Relaxed structures: Ba on InGaP2(110)

The contact is strained to fit the semiconductor's face, in one or more orientations, and the learned potential PET-MAD chose the terminations. DFT then relaxed each cell, with the semiconductor's middle held.

A periodic cell with two interfaces (Ba20Ga20In20P43), relaxed in r2SCAN:
103
Lattice="4.002 5.7136 0 -8.0041 5.7136 0 -0.3251 0.7206 43.8039" pbc="T T T"
In -2.001 2.857 0
In 2.001 2.857 0
P -4.002 4.406 0
P 0 4.406 0
In -2.001 8.57 0
P -4.002 10.119 0
Ga -4.002 5.714 2.001
Ga 0 5.714 2.001
P -6.003 7.021 2.001
P -2.001 7.021 2.001
P 2.001 7.021 2.001
Ga -4.002 11.427 2.001
In -2.001 2.857 4.002
P -4.002 4.406 4.002
P 0 4.406 4.002
In -6.003 8.57 4.002
In -2.001 8.57 4.002
P -4.002 10.119 4.002
Ga -4.002 5.714 6.003
Ga 0 5.714 6.003
P -6.003 7.021 6.003
P -2.001 7.021 6.003
P 2.001 7.021 6.003
Ga -4.002 11.427 6.003
P -4.034 4.386 7.946
P -4.031 10.063 7.919
In -2.031 2.845 8.069
P -0.054 4.467 8.054
In -6.137 8.493 8.059
In -1.989 8.492 8.097
Ga 0.059 0.712 9.098
Ga -0.088 5.813 10.036
Ga -3.982 5.338 10.138
P -5.939 6.926 10.246
P 2.067 7.046 10.194
P -2.108 7.162 10.26
Ba -4.622 9.662 11.002
P -0.018 4.812 12.232
Ba 0.143 8.137 12.451
Ba 0.28 1.834 12.935
Ba -3.677 6.452 13.132
In 1.905 5.057 14.044
In -0.987 4.767 14.8
P -1.485 7.402 15.16
P -5.77 6.709 15.432
Ba -3.304 9.802 15.893
Ba 1.176 7.422 16.579
Ba -3.391 5.94 17.227
Ba 1.051 2.951 17.366
Ba -1.281 8.662 20.493
Ba 2.909 5.693 20.75
Ba -1.346 4.334 20.97
Ba -5.031 7.139 21.375
Ba 0.561 2.719 24.556
Ba 0.476 7.001 24.591
Ba -3.561 5.468 25.211
Ba -3.21 9.764 25.362
P 2.981 6.412 26.198
P -0.863 4.815 26.308
P -5.311 7.683 26.468
P -0.265 8.793 27.08
Ga -1.801 2.735 27.361
Ga -1.351 6.734 27.762
P -3.668 7.9 27.908
Ba 1.489 4.566 28.35
Ba -6.648 6.051 28.731
P -0.962 2.401 29.529
In -2.718 6.714 30.337
Ba 0.131 8.514 30.411
In -5.404 8.286 31.127
P -4.861 5.592 31.58
In -3.211 10.006 32.107
Ba -0.394 4.009 32.158
P 1.66 7.673 33.531
P -6.392 7.862 33.735
P -2.417 7.907 33.694
Ga -4.426 6.498 33.788
Ga -4.243 11.971 33.753
Ga -0.397 6.943 34.307
In -2.394 3.49 35.698
In 1.69 3.59 35.79
P -4.341 5.134 35.766
P -0.383 5.108 35.779
In -2.371 9.322 35.828
P -4.351 10.876 35.87
Ga -0.325 0.721 37.801
Ga -4.327 6.434 37.801
Ga -0.325 6.434 37.801
P -6.328 7.742 37.801
P -2.326 7.742 37.801
P 1.676 7.742 37.801
In -2.326 3.577 39.802
In 1.676 3.577 39.802
P -4.327 5.126 39.802
P -0.325 5.126 39.802
In -2.326 9.291 39.802
P -4.327 10.84 39.802
Ga -0.325 0.721 41.803
Ga -4.327 6.434 41.803
Ga -0.325 6.434 41.803
P -6.328 7.742 41.803
P -2.326 7.742 41.803
P 1.676 7.742 41.803
